Relaxed crystal structures

Mg4TeSe2S (P-4m2), relaxed in vdW-DF3-opt2:
{"group": "P-4m2", "cell": {"a": 4.266, "c": 11.892}, "sites": [["Mg", "2g", 0, 0.5, 0.1464], ["Mg", "2g", 0, 0.5, 0.6077], ["Te", "1a", 0, 0, 0], ["Se", "2f", 0.5, 0.5, 0.27], ["S", "1d", 0, 0, 0.5]]}

Mg4TeSe2S (R3m), relaxed in vdW-DF3-opt2:
{"group": "R3m", "cell": {"a": 3.908, "c": 38.328}, "sites": [["Te", "3a", 0, 0, 0], ["Mg", "3a", 0, 0, 0.3802], ["Se", "3a", 0, 0, 0.7544], ["Mg", "3a", 0, 0, 0.1287], ["Se", "3a", 0, 0, 0.503], ["Mg", "3a", 0, 0, 0.8774], ["S", "3a", 0, 0, 0.2486], ["Mg", "3a", 0, 0, 0.6197]]}

Cs2HgGeTe4 (I-42m), relaxed in vdW-DF3-opt2:
{"group": "I-42m", "cell": {"a": 8.979, "c": 7.446}, "sites": [["Cs", "4c", 0, 0.5, 0], ["Hg", "2a", 0, 0, 0], ["Ge", "2b", 0, 0, 0.5], ["Te", "8i", 0.1617, 0.1617, 0.2753]]}

MgBe2Te3 (Cc), relaxed in vdW-DF3-opt2:
{"group": "Cc", "cell": {"a": 7.221, "b": 12.624, "c": 7.147, "beta": 108.49}, "sites": [["Mg", "4a", 0, 0.0861, 0], ["Be", "4a", 0.0006, 0.4165, 0.9926], ["Be", "4a", 0.4964, 0.2424, 0.9913], ["Te", "4a", 0.3543, 0.3978, 0.0964], ["Te", "4a", 0.359, 0.2324, 0.6251], ["Te", "4a", 0.4043, 0.0799, 0.1288]]}

MgBe2Te3 (Cmc21), relaxed in vdW-DF3-opt2:
{"group": "Cmc2_1", "cell": {"a": 12.512, "b": 7.243, "c": 6.799}, "sites": [["Mg", "4a", 0, 0.3282, 0], ["Be", "8b", 0.1716, 0.8408, 0.005], ["Te", "4a", 0, 0.296, 0.4084], ["Te", "8b", 0.1846, 0.8481, 0.3666]]}
